Relaxed structures from a DFT study of interstitial C in SiC (P63mc)

They can include metastable forms and reference structures, such as a clean host or a free molecule. Learned potentials proposed many of the starting structures, and made any amorphous part.

A periodic cell (C201Si200, net moment 2 μB), relaxed in HSE06:
401
Lattice="15.3638 0 0 -7.6819 13.3055 0 0 0 20.1123" pbc="T T T"
Si 3.065 0.001 0.003
Si 6.137 0.004 -0.001
Si 1.531 2.663 0
Si 4.603 2.665 0.001
Si 7.675 2.667 -0.001
Si -0.003 5.324 0
Si 3.069 5.326 0
Si 6.141 5.329 0.003
Si 9.213 5.326 -0.001
Si 12.288 5.324 0.001
Si -1.539 7.986 0.001
Si 10.75 7.986 0.004
Si -3.079 10.648 -0.001
C 6.045 10.703 1.748
C 6.136 0.004 1.885
C 9.202 0.01 1.879
C 12.263 0.02 1.866
C 1.533 2.661 1.886
C 4.604 2.665 1.888
C 7.674 2.668 1.885
C 10.743 2.67 1.879
C 13.823 2.661 1.885
C -3.074 5.322 1.887
C 0 5.323 1.886
C 3.072 5.326 1.886
C 6.144 5.335 1.892
C 9.213 5.329 1.884
C -4.61 7.984 1.896
C -1.536 7.985 1.887
C 1.535 7.988 1.885
C 4.609 7.993 1.887
C 7.68 7.992 1.862
C -3.081 10.647 1.884
C 9.21 10.642 1.862
C -0.013 10.651 1.879
C 3.042 10.659 1.866
C -4.621 13.3 1.892
C 7.674 13.302 1.887
Si 7.579 9.817 2.291
Si -0.004 1.771 2.514
Si 3.068 1.771 2.515
Si 6.14 1.778 2.515
Si 9.209 1.781 2.512
Si 12.277 1.785 2.507
Si -1.535 4.434 2.514
Si 1.537 4.435 2.514
Si 4.609 4.441 2.515
Si 7.68 4.441 2.516
Si 10.751 4.438 2.514
Si -3.069 7.095 2.518
Si 0.002 7.097 2.514
Si 3.074 7.102 2.514
Si 6.156 7.118 2.522
Si 9.216 7.101 2.522
Si -4.614 9.757 2.522
Si -1.54 9.76 2.514
Si 1.52 9.765 2.507
Si 4.577 9.778 2.483
Si -6.159 12.399 2.522
Si -3.078 12.418 2.516
Si -0.01 12.423 2.512
Si 3.054 12.43 2.504
Si 6.112 12.437 2.483
C 7.213 10.028 4.019
C 0.006 1.762 4.406
C 3.074 1.77 4.409
C 6.144 1.775 4.408
C 9.213 1.778 4.406
C 12.279 1.797 4.4
C -1.523 4.427 4.406
C 1.544 4.431 4.407
C 4.614 4.437 4.409
C 7.687 4.429 4.411
C 10.778 4.407 4.406
C 9.295 6.993 4.413
C -3.044 7.08 4.409
C 0.015 7.089 4.406
C 3.087 7.098 4.406
C 6.18 7.11 4.424
C -4.481 9.743 4.413
C -1.5 9.751 4.406
C 1.511 9.757 4.4
C 4.502 9.772 4.385
C -6.14 12.382 4.424
C -3.064 12.418 4.411
C -0.006 12.421 4.406
C 3.05 12.432 4.401
C 6.079 12.505 4.385
C 8.208 9.454 4.741
Si 6.147 0.005 5.031
Si 9.205 0.008 5.027
Si 12.25 0.047 5.024
Si -1.533 2.655 5.024
Si 1.538 2.656 5.028
Si 4.61 2.661 5.03
Si 7.679 2.659 5.031
Si 10.755 2.657 5.029
Si -3.058 5.308 5.028
Si 0.009 5.317 5.027
Si 3.078 5.324 5.028
Si 6.151 5.317 5.035
Si 9.254 5.26 5.037
Si -4.571 7.962 5.032
Si -1.516 7.978 5.028
Si 1.544 7.984 5.024
Si 4.619 8.002 5.024
Si -3.001 10.645 5.037
Si 0.004 10.647 5.029
Si 3.012 10.657 5.024
Si 5.931 10.769 5.006
Si -4.602 13.304 5.035
Si 7.671 13.289 5.024
Si 7.787 7.775 5.148
Si -5.913 10.658 5.148
C 3.084 0 6.924
C 6.15 0 6.919
C 9.218 0.001 6.916
C 12.288 0.001 6.912
C -1.532 2.656 6.912
C 1.54 2.657 6.914
C 4.612 2.66 6.916
C 7.684 2.657 6.919
C 10.759 2.653 6.917
C -3.065 5.315 6.916
C 0.007 5.319 6.914
C 3.078 5.321 6.914
C 6.152 5.313 6.924
C 9.229 5.3 6.928
C -4.596 7.976 6.92
C -1.526 7.98 6.916
C 1.544 7.983 6.912
C 4.616 7.984 6.909
C -3.048 10.647 6.928
C 0.009 10.646 6.917
C 3.07 10.648 6.912
C 6.156 10.639 6.878
C -7.679 13.3 6.909
C 7.701 7.921 7.001
C -6.081 10.66 7.001
Si 1.542 0.883 7.543
Si 4.616 0.89 7.549
Si 7.684 0.886 7.548
Si 10.755 0.884 7.548
Si 13.83 0.883 7.539
Si 0.004 3.544 7.542
Si 3.076 3.547 7.544
Si 6.147 3.541 7.549
Si 12.296 3.541 7.543
Si -1.529 6.205 7.543
Si 1.542 6.208 7.542
Si 4.615 6.207 7.543
Si 10.763 6.198 7.549
Si -3.059 8.869 7.549
Si 0.009 8.87 7.543
Si 3.078 8.871 7.539
Si 6.157 8.858 7.532
Si 1.54 11.534 7.548
Si 4.611 11.531 7.54
Si 7.699 11.528 7.532
Si 9.226 3.534 7.554
Si 7.691 6.164 7.595
Si 9.24 8.858 7.572
Si -4.565 11.547 7.595
Si -1.52 11.533 7.554
C 1.542 0.883 9.436
C 4.615 0.888 9.44
C 7.686 0.885 9.439
C 10.758 0.883 9.438
C 13.832 0.883 9.431
C 0.004 3.546 9.433
C 3.076 3.547 9.435
C 6.148 3.543 9.44
C 9.223 3.539 9.444
C 12.295 3.544 9.436
C -1.531 6.207 9.435
C 1.541 6.208 9.433
C 4.616 6.207 9.436
C 10.76 6.204 9.441
C -3.065 8.87 9.441
C 0.006 8.87 9.436
C 3.078 8.869 9.431
C 6.154 8.869 9.428
C -1.526 11.532 9.444
C 1.542 11.531 9.438
C 4.616 11.528 9.43
C 7.688 11.526 9.428
C 7.688 6.186 9.47
C 9.231 8.864 9.455
C -4.586 11.538 9.47
Si 3.081 0.005 10.07
Si 6.15 0 10.062
Si 9.221 -0.001 10.059
Si -1.532 2.658 10.054
Si 1.54 2.659 10.056
Si 4.612 2.66 10.061
Si 7.685 2.657 10.062
Si 10.76 2.656 10.06
Si -3.067 5.318 10.058
Si 0.005 5.32 10.055
Si 3.077 5.321 10.056
Si 6.145 5.313 10.07
Si 9.228 5.31 10.072
Si -4.599 7.978 10.066
Si -1.529 7.981 10.058
Si 1.542 7.982 10.054
Si 4.616 7.983 10.052
Si 7.688 7.976 10.06
Si -6.135 10.644 10.06
Si -3.057 10.643 10.072
Si 0.007 10.643 10.06
Si 3.078 10.642 10.053
Si 6.153 10.641 10.053
Si -7.678 13.301 10.052
Si 4.614 13.303 10.053
C 6.147 0 11.947
C 9.219 0 11.943
C 12.294 -0.001 11.938
C -1.533 2.66 11.94
C 1.539 2.661 11.942
C 4.61 2.661 11.946
C 7.683 2.66 11.947
C 10.758 2.66 11.944
C -3.069 5.32 11.944
C 0.003 5.321 11.941
C 3.075 5.321 11.942
C -4.603 7.98 11.949
C -1.532 7.982 11.944
C 1.539 7.982 11.94
C 4.612 7.982 11.939
C 7.684 7.981 11.945
C -6.142 10.645 11.945
C 0.003 10.643 11.944
C 3.076 10.644 11.938
C 6.149 10.643 11.938
C -7.679 13.304 11.939
C 3.075 0.004 11.952
C 6.144 5.319 11.952
C 9.224 5.318 11.953
C -3.066 10.642 11.953
Si 0.002 1.773 12.568
Si 3.074 1.776 12.576
Si 6.146 1.774 12.575
Si 9.22 1.774 12.572
Si 12.294 1.774 12.568
Si -1.533 4.434 12.571
Si 1.538 4.435 12.571
Si 4.608 4.434 12.576
Si 7.683 4.434 12.576
Si 10.76 4.433 12.576
Si -3.068 7.094 12.574
Si 0.003 7.095 12.571
Si 3.075 7.096 12.568
Si 6.146 7.095 12.572
Si 9.222 7.095 12.574
Si -4.606 9.756 12.574
Si -1.532 9.755 12.576
Si 1.538 9.756 12.568
Si 4.611 9.757 12.566
Si 7.684 9.756 12.569
Si -6.144 12.419 12.572
Si -3.07 12.419 12.576
Si 0.001 12.418 12.572
Si 3.074 12.418 12.567
Si 6.148 12.418 12.566
C 0 1.776 14.46
C 3.072 1.777 14.466
C 6.144 1.776 14.466
C 9.217 1.776 14.463
C 12.291 1.778 14.457
C -1.536 4.436 14.462
C 1.536 4.436 14.463
C 4.607 4.436 14.466
C 7.681 4.436 14.466
C 10.756 4.437 14.465
C -3.071 7.096 14.465
C 0 7.096 14.462
C 3.071 7.096 14.46
C 6.144 7.097 14.462
C 9.219 7.097 14.463
C -4.609 9.757 14.463
C -1.537 9.756 14.465
C 1.533 9.756 14.457
C 4.607 9.758 14.456
C 7.681 9.758 14.459
C -6.147 12.42 14.462
C -3.074 12.419 14.466
C -0.002 12.419 14.463
C 3.071 12.42 14.457
C 6.144 12.421 14.456
Si -0.002 0.003 15.079
Si 3.071 0.002 15.084
Si 6.144 0.001 15.085
Si 9.216 0.002 15.08
Si 12.289 0.005 15.073
Si -1.537 2.663 15.082
Si 1.535 2.663 15.085
Si 4.607 2.663 15.088
Si 7.68 2.663 15.085
Si 10.754 2.663 15.082
Si -3.072 5.323 15.086
Si 0 5.323 15.084
Si 3.071 5.324 15.085
Si 6.143 5.323 15.084
Si 9.219 5.324 15.084
Si -4.609 7.983 15.084
Si -1.536 7.983 15.086
Si 1.535 7.984 15.082
Si 4.606 7.984 15.079
Si 7.681 7.984 15.08
Si -6.146 10.645 15.08
Si -3.073 10.644 15.084
Si -0.002 10.644 15.082
Si 3.068 10.644 15.073
Si 6.143 10.646 15.075
C -0.004 0.006 16.962
C 3.069 0.003 16.969
C 6.14 0.003 16.97
C 9.212 0.004 16.964
C 12.284 0.012 16.953
C -1.54 2.664 16.968
C 1.533 2.664 16.971
C 4.605 2.664 16.973
C 7.677 2.665 16.97
C 10.751 2.667 16.967
C -3.075 5.325 16.971
C -0.003 5.324 16.971
C 3.069 5.325 16.971
C 6.141 5.325 16.969
C 9.216 5.326 16.969
C -4.611 7.985 16.968
C -1.539 7.985 16.971
C 1.532 7.985 16.968
C 4.603 7.985 16.962
C 7.679 7.985 16.963
C -6.148 10.647 16.963
C -3.076 10.645 16.969
C -0.007 10.646 16.967
C 3.06 10.645 16.953
C 6.137 10.65 16.959
Si 1.532 0.889 17.598
Si 4.604 0.89 17.601
Si 7.676 0.891 17.597
Si 10.747 0.894 17.59
Si 13.822 0.89 17.592
Si -0.004 3.55 17.599
Si 3.069 3.551 17.6
Si 6.141 3.552 17.601
Si 9.214 3.552 17.597
Si 12.288 3.551 17.598
Si -1.539 6.211 17.6
Si 1.533 6.212 17.599
Si 4.605 6.213 17.598
Si 7.678 6.21 17.593
Si 10.752 6.212 17.6
Si -3.076 8.872 17.6
Si -0.004 8.873 17.598
Si 3.068 8.874 17.592
Si 6.139 8.871 17.583
Si 9.216 8.872 17.591
Si -4.612 11.535 17.593
Si -1.542 11.534 17.597
Si 1.527 11.536 17.59
Si 4.589 11.544 17.565
Si 7.678 11.537 17.583
C 4.567 11.556 19.435
C 1.53 0.889 19.49
C 4.6 0.891 19.493
C 7.671 0.894 19.488
C 10.739 0.899 19.479
C 13.819 0.889 19.486
C -0.005 3.55 19.491
C 3.067 3.552 19.492
C 6.138 3.555 19.493
C 9.21 3.554 19.487
C 12.286 3.551 19.49
C -1.54 6.212 19.492
C 1.533 6.213 19.491
C 4.605 6.215 19.49
C 7.676 6.209 19.482
C 10.751 6.213 19.493
C -3.077 8.872 19.493
C -0.005 8.874 19.49
C 3.067 8.877 19.486
C 6.137 8.876 19.469
C 9.216 8.872 19.481
C -4.612 11.537 19.482
C -1.545 11.536 19.487
C 1.519 11.54 19.479
C 7.673 11.537 19.469
Si 6.094 10.675 20.026
Si 9.206 0.007 20.104
Si 12.271 0.011 20.094
Si 15.356 0 20.107
Si 10.745 2.668 20.107
Si 13.822 2.663 20.11
Si 1.533 7.988 20.11
Si 4.606 7.991 20.107
Si 7.677 7.982 20.088
Si -6.146 10.65 20.088
Si -0.01 10.65 20.107
Si 3.054 10.657 20.094

A periodic cell (C201Si200, charge +2), relaxed in DD-r2SCAN (15.1% exact exchange):
401
Lattice="15.3472 0 0 -7.6736 13.291 0 0 0 20.0951" pbc="T T T"
C 0 0.002 1.881
C 3.062 0.009 1.866
C 6.151 0.012 1.866
C 9.213 0.003 1.879
C 12.28 0.002 1.882
C -1.534 2.659 1.883
C 1.534 2.66 1.883
C 4.604 2.661 1.881
C 7.678 2.663 1.879
C 10.746 2.66 1.882
C -3.068 5.317 1.881
C 0.001 5.316 1.883
C 3.07 5.317 1.883
C 6.139 5.318 1.882
C 9.21 5.318 1.882
C -4.603 7.973 1.879
C -1.531 7.964 1.866
C 1.537 7.974 1.881
C 4.605 7.975 1.882
C 7.674 7.975 1.882
C -6.14 10.635 1.879
C -3.063 10.637 1.889
C 0.016 10.638 1.866
C 3.076 10.635 1.879
C 6.141 10.634 1.882
Si -1.5 9.731 2.448
Si -3.067 12.443 2.448
Si 0 1.774 2.508
Si 3.068 1.78 2.504
Si 6.144 1.786 2.498
Si 9.212 1.776 2.505
Si 12.279 1.773 2.509
Si -1.533 4.43 2.508
Si 1.536 4.431 2.507
Si 4.604 4.433 2.508
Si 7.674 4.435 2.505
Si 10.744 4.431 2.507
Si -3.068 7.085 2.499
Si 0.006 7.084 2.504
Si 3.072 7.088 2.508
Si 6.138 7.088 2.508
Si 9.205 7.087 2.505
Si -4.618 9.739 2.479
Si 1.549 9.745 2.498
Si 4.608 9.746 2.505
Si 7.67 9.745 2.505
Si -6.142 12.409 2.499
Si 0.009 12.41 2.493
Si 3.074 12.407 2.505
Si 6.139 12.406 2.507
C -1.482 9.725 4.346
C -3.062 12.462 4.346
C 0 1.773 4.402
C 3.069 1.772 4.403
C 6.145 1.788 4.392
C 9.211 1.776 4.4
C 12.279 1.773 4.402
C -1.534 4.431 4.402
C 1.535 4.431 4.4
C 4.603 4.431 4.401
C 7.674 4.437 4.397
C 10.743 4.432 4.401
C -3.068 7.088 4.398
C -0.001 7.089 4.403
C 3.069 7.088 4.401
C 6.138 7.089 4.401
C 9.21 7.094 4.401
C 1.552 9.745 4.392
C 4.61 9.744 4.397
C 7.679 9.746 4.401
C -4.593 9.754 4.401
C -6.139 12.407 4.398
C 0.006 12.409 4.394
C 3.074 12.406 4.4
C 6.14 12.404 4.401
Si -3.015 10.664 4.675
Si 3.056 0.006 5.008
Si 6.163 0.032 4.995
Si 9.221 0.008 5.017
Si 12.28 0.002 5.021
Si 15.341 0.004 5.019
Si -1.535 2.658 5.021
Si 1.532 2.662 5.018
Si 4.604 2.663 5.019
Si 7.681 2.671 5.015
Si 10.746 2.66 5.021
Si 0.001 5.313 5.018
Si 3.069 5.316 5.021
Si 6.137 5.317 5.02
Si 9.207 5.315 5.017
Si 12.278 5.309 5.019
Si -1.537 7.961 5.008
Si 1.538 7.973 5.019
Si 4.603 7.973 5.02
Si 7.669 7.972 5.02
Si 10.746 7.96 5.012
Si 0.039 10.639 4.995
Si 3.084 10.634 5.015
Si 6.137 10.633 5.017
Si 9.197 10.643 5.012
C -2.623 10.891 6.524
C 9.218 0.006 6.906
C 12.28 0 6.907
C 15.342 0 6.909
C 6.17 0.065 6.894
C -1.534 2.659 6.907
C 1.534 2.661 6.904
C 4.6 2.652 6.907
C 7.679 2.677 6.902
C 10.744 2.661 6.907
C 0.002 5.315 6.904
C 3.066 5.315 6.906
C 6.13 5.312 6.906
C 9.191 5.302 6.903
C 12.274 5.313 6.909
C 10.694 7.918 6.905
C -1.549 7.981 6.91
C 1.527 7.975 6.907
C 4.596 7.97 6.906
C 7.657 7.965 6.908
C 0.072 10.628 6.894
C 3.088 10.628 6.902
C 6.117 10.626 6.903
C 9.134 10.62 6.905
C -4.606 13.276 6.91
C -3.517 10.375 7.235
Si 1.515 0.907 7.541
Si 7.71 0.935 7.54
Si 10.753 0.892 7.538
Si 13.807 0.891 7.539
Si -0.003 3.543 7.539
Si 3.068 3.547 7.539
Si 6.136 3.546 7.538
Si 9.209 3.543 7.538
Si 12.279 3.538 7.539
Si 10.714 6.146 7.542
Si -1.526 6.176 7.541
Si 1.536 6.2 7.539
Si 4.599 6.2 7.537
Si 7.66 6.192 7.539
Si 3.069 8.857 7.538
Si 6.123 8.855 7.539
Si 1.595 11.527 7.54
Si 4.603 11.52 7.538
Si 7.61 11.522 7.542
Si 4.604 0.895 7.553
Si 9.17 8.839 7.554
Si 0.007 8.857 7.553
Si -1.269 11.673 7.573
Si -3.124 8.584 7.66
Si -4.871 11.61 7.66
C 1.53 0.888 9.429
C 4.6 0.884 9.434
C 7.676 0.889 9.426
C 10.744 0.887 9.426
C 13.81 0.887 9.427
C -0.002 3.544 9.427
C 3.067 3.543 9.427
C 6.137 3.542 9.427
C 9.206 3.542 9.427
C 12.277 3.543 9.427
C -1.535 6.198 9.429
C 1.532 6.201 9.427
C 4.601 6.201 9.426
C 7.669 6.199 9.428
C 10.735 6.193 9.43
C -0.004 8.859 9.434
C 3.066 8.86 9.427
C 6.133 8.859 9.428
C 9.202 8.858 9.438
C -1.529 11.522 9.404
C 1.538 11.52 9.426
C 4.601 11.519 9.427
C 7.661 11.517 9.43
C -3.075 8.825 9.482
C -4.638 11.533 9.482
Si 3.061 0.029 10.083
Si 6.14 0.017 10.061
Si 9.214 0.004 10.054
Si 12.276 0 10.053
Si 15.338 0.002 10.056
Si 1.531 2.664 10.055
Si 4.602 2.666 10.055
Si 7.672 2.663 10.055
Si 10.742 2.658 10.053
Si 13.811 2.658 10.053
Si 0.003 5.311 10.055
Si 3.068 5.316 10.052
Si 6.133 5.315 10.052
Si 9.198 5.308 10.058
Si 12.275 5.308 10.057
Si -1.514 7.953 10.083
Si 1.54 7.97 10.055
Si 4.6 7.971 10.052
Si 7.659 7.966 10.058
Si 10.713 7.95 10.086
Si -3.073 10.631 10.053
Si 0.015 10.626 10.061
Si 3.073 10.63 10.055
Si 6.126 10.629 10.058
Si 9.172 10.62 10.086
C 3.066 0.005 11.948
C 9.208 0 11.932
C 12.276 0 11.932
C 15.345 -0.001 11.934
C 1.533 2.658 11.934
C 4.602 2.658 11.934
C 7.672 2.658 11.933
C 10.742 2.658 11.932
C 13.811 2.658 11.933
C -0.001 5.315 11.934
C 3.067 5.315 11.933
C 6.136 5.315 11.933
C 9.204 5.314 11.936
C 12.276 5.315 11.934
C -1.533 7.97 11.948
C 1.533 7.973 11.934
C 4.601 7.973 11.933
C 7.669 7.972 11.937
C 10.735 7.969 11.949
C -3.069 10.633 11.924
C -0.002 10.634 11.932
C 3.068 10.632 11.933
C 6.135 10.631 11.936
C 9.199 10.63 11.949
C -1.535 13.29 11.932
Si -0.003 1.773 12.565
Si 3.067 1.779 12.572
Si 6.138 1.775 12.565
Si 9.208 1.773 12.564
Si 12.276 1.772 12.564
Si -1.536 4.428 12.565
Si 1.534 4.43 12.565
Si 4.602 4.431 12.565
Si 7.669 4.429 12.566
Si 10.74 4.428 12.566
Si -3.071 7.082 12.573
Si 0.005 7.083 12.572
Si 3.069 7.087 12.565
Si 6.133 7.086 12.566
Si 9.198 7.082 12.575
Si -4.609 9.745 12.569
Si -1.533 9.745 12.567
Si 1.537 9.745 12.565
Si 4.601 9.744 12.566
Si 7.663 9.741 12.575
Si -6.146 12.407 12.573
Si -3.07 12.408 12.567
Si 0.003 12.407 12.565
Si 3.07 12.405 12.564
Si 6.135 12.404 12.566
C 9.208 1.772 14.45
C 0 12.405 14.449
C 3.069 12.405 14.45
C -0.001 1.772 14.452
C 3.068 1.774 14.455
C 6.138 1.772 14.45
C 12.277 1.772 14.451
C -1.536 4.43 14.452
C 1.534 4.43 14.451
C 4.603 4.43 14.451
C 7.672 4.43 14.452
C 10.741 4.43 14.452
C -3.071 7.087 14.455
C 0.001 7.087 14.455
C 3.069 7.088 14.451
C 6.137 7.088 14.453
C 9.205 7.087 14.457
C -4.604 9.747 14.452
C -1.536 9.747 14.45
C 1.533 9.746 14.45
C 4.603 9.746 14.452
C 7.671 9.745 14.457
C -6.141 12.405 14.455
C -3.07 12.404 14.45
C 6.138 12.404 14.452
Si 3.068 0.001 15.073
Si 6.139 0.001 15.072
Si 9.209 0.001 15.071
Si 12.277 0 15.072
Si 15.344 0.001 15.074
Si -1.536 2.658 15.073
Si 1.533 2.659 15.074
Si 4.604 2.66 15.074
Si 7.673 2.659 15.072
Si 10.743 2.658 15.072
Si 0 5.315 15.074
Si 3.069 5.316 15.073
Si 6.137 5.316 15.074
Si 9.206 5.314 15.075
Si 12.277 5.314 15.074
Si -1.535 7.973 15.073
Si 1.536 7.974 15.074
Si 4.603 7.974 15.074
Si 7.67 7.973 15.077
Si 10.741 7.973 15.075
Si -3.07 10.633 15.073
Si 0.001 10.634 15.072
Si 3.069 10.633 15.072
Si 6.136 10.633 15.075
Si 9.206 10.633 15.075
C -0.001 0 16.955
C 3.069 0.001 16.955
C 6.14 0.001 16.953
C 9.21 0.001 16.952
C 12.278 0 16.955
C -1.535 2.658 16.956
C 1.534 2.659 16.955
C 4.604 2.66 16.955
C 7.674 2.66 16.954
C 10.743 2.659 16.955
C -3.07 5.316 16.955
C 0 5.316 16.955
C 3.069 5.317 16.955
C 6.139 5.317 16.956
C 9.208 5.316 16.957
C -4.605 7.975 16.956
C -1.535 7.975 16.955
C 1.536 7.975 16.955
C 4.604 7.975 16.956
C 7.672 7.974 16.958
C -6.139 10.633 16.956
C -3.069 10.633 16.955
C 0.001 10.634 16.953
C 3.07 10.633 16.954
C 6.138 10.633 16.957
Si 1.533 0.888 17.579
Si 4.605 0.889 17.578
Si 7.676 0.888 17.577
Si 10.744 0.887 17.581
Si 13.812 0.887 17.582
Si -0.001 3.544 17.583
Si 3.069 3.545 17.582
Si 6.139 3.545 17.582
Si 9.209 3.545 17.582
Si 12.278 3.544 17.582
Si -1.534 6.2 17.579
Si 1.535 6.202 17.582
Si 4.604 6.203 17.583
Si 7.673 6.202 17.584
Si 10.743 6.202 17.581
Si -3.07 8.861 17.579
Si 0.002 8.86 17.578
Si 3.07 8.861 17.582
Si 6.138 8.861 17.584
Si 9.207 8.86 17.582
Si -4.604 11.519 17.579
Si -1.534 11.52 17.577
Si 1.538 11.521 17.577
Si 4.605 11.52 17.582
Si 7.672 11.52 17.581
C 1.532 0.889 19.468
C 4.605 0.888 19.468
C 7.679 0.89 19.467
C 10.746 0.888 19.472
C 13.813 0.887 19.473
C 0 3.545 19.473
C 3.069 3.545 19.473
C 6.14 3.545 19.473
C 9.211 3.546 19.472
C 12.279 3.545 19.473
C -1.534 6.199 19.468
C 1.535 6.203 19.473
C 4.604 6.203 19.473
C 7.674 6.203 19.474
C 10.744 6.203 19.472
C -3.068 8.862 19.472
C 0.002 8.861 19.468
C 3.071 8.862 19.473
C 6.139 8.861 19.474
C 9.208 8.861 19.473
C -4.603 11.52 19.472
C -1.532 11.521 19.47
C 1.54 11.522 19.467
C 4.607 11.521 19.472
C 7.674 11.52 19.472
Si -0.001 0.002 20.089
Si 3.066 0.006 20.076
Si 6.146 0.007 20.074
Si 9.213 0.003 20.086
Si 12.279 0.001 20.091
Si -1.534 2.659 20.091
Si 1.535 2.66 20.09
Si 4.604 2.661 20.088
Si 7.677 2.662 20.087
Si 10.745 2.659 20.091
Si -3.068 5.315 20.089
Si 0.002 5.316 20.09
Si 3.07 5.317 20.091
Si 6.139 5.317 20.091
Si 9.209 5.317 20.09
Si -4.605 7.973 20.084
Si -1.531 7.969 20.076
Si 1.537 7.974 20.088
Si 4.605 7.974 20.091
Si 7.672 7.974 20.09
Si -6.141 10.634 20.084
Si -3.067 10.634 20.078
Si 0.009 10.636 20.074
Si 3.074 10.634 20.087
Si 6.139 10.633 20.09
